Relaxed structures: Pnnm Pd2B(101) on Fd-3m ZnGa2O4(111)

2 cells of Pd2B(101) on 2 of ZnGa2O4(111), with [10-1] along [1-10]; the film is strained by +4.1% and −0.7% in the plane and −1.9% along its normal. The learned potential PET-MAD placed the film on the substrate, for up to three pairs of terminations. DFT then relaxed up to 6 Å on each side of the interface, with the rest of the substrate held and the rest of the film rigid, and the same atoms of each slab alone.

The interface (20 B, 32 Ga, 64 O, 40 Pd and 16 Zn atoms), relaxed in r2SCAN+rVV10:
172
Lattice="-2.9424 5.0964 0 -8.8272 -5.0964 0 0 0 44.8" pbc="T T F"
Ga -5.886 3.393 6.907
Zn -5.973 -3.449 7.608
Zn -2.861 1.744 7.641
O -2.982 -0.127 7.752
O -7.248 2.604 7.769
O -4.54 2.577 7.76
O -7.443 -2.467 7.926
O -8.798 -0.116 7.928
O -10.18 -2.481 7.97
O -5.845 0.022 8.076
O -0.044 -0.025 8.06
Ga -8.789 -3.37 8.919
Ga -7.383 -0.867 8.9
Ga -10.254 -0.83 8.916
Ga -4.491 -0.826 9.104
Ga -5.906 1.618 9.104
Ga -4.317 4.302 9.132
O -2.935 -1.694 9.951
O -8.808 -1.688 10.057
O -7.503 -4.332 10.196
O -5.855 -1.556 10.233
O -7.217 0.804 10.234
O -4.504 0.796 10.211
O -1.366 0.766 10.235
O -2.961 3.531 10.236
Zn -5.932 -3.425 10.862
Zn -2.898 1.725 10.898
Ga -8.792 -5.076 11.438
Ga -5.921 -0.02 11.464
Zn -8.835 -1.703 11.986
Zn -2.934 -1.694 12.044
O -8.827 -3.553 12.714
O -10.433 -0.772 12.714
O -7.222 -0.772 12.714
O -4.548 -0.772 12.714
O -1.337 -0.772 12.714
O -5.885 1.544 12.714
O -5.885 -3.398 12.824
O -2.942 1.699 12.824
Ga -7.356 -4.247 13.861
Ga -5.885 -1.699 13.861
Ga -7.356 0.849 13.861
Ga -4.414 0.849 13.861
Ga -1.471 0.849 13.861
Ga -2.942 3.398 13.861
O -5.885 0 14.897
O 0 0 14.897
O -7.222 -2.626 15.007
O -4.548 -2.626 15.007
O -8.827 0.155 15.007
O -2.942 0.155 15.007
O -4.279 2.471 15.007
O -1.606 2.471 15.007
Zn -8.827 -1.699 15.662
Zn -2.942 -1.699 15.662
Ga -5.885 -3.398 16.263
Ga -2.942 1.699 16.263
Zn -5.885 0 16.864
Zn 0 0 16.864
O -7.222 -4.169 17.519
O -5.885 -1.854 17.519
O -7.49 0.927 17.519
O -4.279 0.927 17.519
O -1.605 0.927 17.519
O -2.942 3.243 17.519
O -8.827 -1.699 17.629
O -2.942 -1.699 17.629
Ga -7.356 -2.548 18.666
Ga -4.414 -2.548 18.666
Ga -8.827 0 18.666
Ga -2.942 0 18.666
Ga -4.414 2.548 18.666
Ga -1.471 2.548 18.666
O -5.885 -3.398 19.702
O -2.942 1.699 19.702
O -8.827 -3.243 19.812
O -10.164 -0.927 19.812
O -7.49 -0.927 19.812
O -4.279 -0.927 19.812
O -1.605 -0.927 19.812
O -5.885 1.854 19.812
Zn -5.885 -0.001 20.434
Zn -2.942 5.095 20.49
Ga -8.839 -1.71 21.052
Ga -2.915 -1.683 21.053
Zn -8.839 1.683 21.649
Zn -2.925 1.694 21.668
O -10.15 -2.476 22.328
O -7.493 -2.479 22.298
O -8.827 -0.167 22.304
O -2.914 -0.164 22.337
O -7.224 2.62 22.286
O -4.53 2.638 22.323
O -5.877 -0.003 22.411
O -2.94 5.086 22.46
Ga -7.367 -0.87 23.392
Ga -4.378 -0.867 23.415
Ga -5.871 1.718 23.386
Ga -8.831 -3.412 23.48
Ga -10.295 -0.86 23.489
Ga -4.392 4.233 23.58
O -8.787 -1.694 24.506
O -10.313 0.838 24.515
O -4.53 0.769 24.546
O -5.924 3.343 24.513
O -5.889 -1.525 24.569
O -7.222 0.774 24.562
O -1.336 0.783 24.623
O -2.892 3.528 24.612
Zn -2.915 1.715 25.229
Zn -5.838 -3.359 25.275
Ga -5.893 0.033 25.691
Pd -8.573 -4.901 26.183
Pd -8.775 -1.812 26.685
Pd -6.444 2.821 26.732
B -9.766 -0.072 27.24
B -9.633 -3.604 27.32
Pd -4.135 0.644 27.393
B -4.495 2.711 27.436
B -5.197 -1.293 27.505
Pd -6.181 -3.124 27.929
Pd -2.43 2.784 27.922
Pd -6.934 -0.082 28.008
Pd -1.664 -0.384 28.059
Pd -8.974 -3.382 29.276
Pd -9.599 -0.42 29.259
Pd -5.328 2.244 29.335
Pd -4.631 -1.046 29.482
B -6.909 -3.49 29.91
B -2.517 -0.84 29.934
B -6.17 0.334 29.94
B -1.774 2.899 29.947
Pd -7.214 -1.484 30.545
Pd -2.859 1.151 30.514
Pd -7.834 1.466 30.589
Pd -3.37 4.163 30.568
Pd -7.499 -3.93 31.876
Pd -9.877 -1.893 31.882
Pd -3.086 -1.382 31.876
Pd -5.463 0.655 31.882
B -7.799 -1.907 32.493
B -3.385 0.641 32.493
B -7.064 1.918 32.493
B -2.65 4.466 32.493
Pd -5.722 -1.918 33.105
Pd -8.098 0.118 33.108
Pd -1.308 0.63 33.105
Pd -3.685 2.666 33.108
Pd -8.416 -2.369 34.425
Pd -10.765 -0.325 34.428
Pd -4.002 0.179 34.425
Pd -6.351 2.223 34.428
B -5.016 -1.639 35.058
B -8.685 -0.364 35.062
B -0.602 0.909 35.058
B -4.272 2.184 35.062
Pd -6.075 -3.44 35.61
Pd -1.661 -0.892 35.61
Pd -6.595 -0.341 35.607
Pd -2.181 2.207 35.607
Pd -8.704 -3.859 37.005
Pd -4.29 -1.311 37.005
Pd -9.334 -0.824 37.005
Pd -4.92 1.724 37.005
B -5.895 -0.093 37.628
B -9.587 1.173 37.629
B -1.481 2.455 37.628
B -5.173 3.721 37.629
Pd -6.949 -1.893 37.945
Pd -2.535 0.655 37.945
Pd -7.501 1.183 37.948
Pd -3.087 3.732 37.948

The strained slab of Pnnm Pd2B(101) alone (20 B and 40 Pd atoms), relaxed in r2SCAN+rVV10:
60
Lattice="-2.9424 5.0964 0 -8.8272 -5.0964 0 0 0 24" pbc="T T F"
Pd -8.673 -1.88 6.546
Pd -11.052 0.145 6.547
Pd -4.259 0.668 6.546
Pd -6.638 2.693 6.547
B -5.311 -1.108 6.847
B -8.987 0.166 6.846
B -0.897 1.44 6.847
B -4.573 2.714 6.846
Pd -6.284 -2.928 7.479
Pd -1.87 -0.38 7.479
Pd -6.925 0.1 7.481
Pd -2.512 2.648 7.481
Pd -9.02 -3.414 8.866
Pd -4.606 -0.866 8.866
Pd -9.55 -0.324 8.866
Pd -5.136 2.224 8.866
B -6.924 -3.392 9.429
B -2.511 -0.844 9.429
B -6.203 0.422 9.433
B -1.789 2.971 9.433
Pd -7.198 -1.399 10.066
Pd -2.784 1.15 10.066
Pd -7.793 1.656 10.064
Pd -3.379 4.204 10.064
Pd -7.512 -3.897 11.382
Pd -9.889 -1.86 11.388
Pd -3.098 -1.349 11.382
Pd -5.475 0.688 11.388
B -7.811 -1.874 11.999
B -3.397 0.674 11.999
B -7.076 1.951 11.999
B -2.662 4.499 11.999
Pd -5.734 -1.885 12.611
Pd -8.11 0.151 12.614
Pd -1.321 0.664 12.611
Pd -3.697 2.699 12.614
Pd -8.428 -2.336 13.931
Pd -10.777 -0.292 13.933
Pd -4.014 0.212 13.931
Pd -6.363 2.256 13.933
B -5.028 -1.606 14.563
B -8.697 -0.33 14.567
B -0.614 0.942 14.563
B -4.284 2.218 14.567
Pd -6.087 -3.407 15.116
Pd -1.673 -0.858 15.116
Pd -6.607 -0.308 15.113
Pd -2.193 2.24 15.113
Pd -8.716 -3.826 16.511
Pd -4.302 -1.278 16.511
Pd -9.346 -0.79 16.511
Pd -4.932 1.758 16.511
B -5.907 -0.06 17.133
B -9.599 1.206 17.134
B -1.493 2.489 17.133
B -5.186 3.754 17.134
Pd -6.961 -1.86 17.451
Pd -2.547 0.688 17.451
Pd -7.513 1.217 17.454
Pd -3.099 3.765 17.454
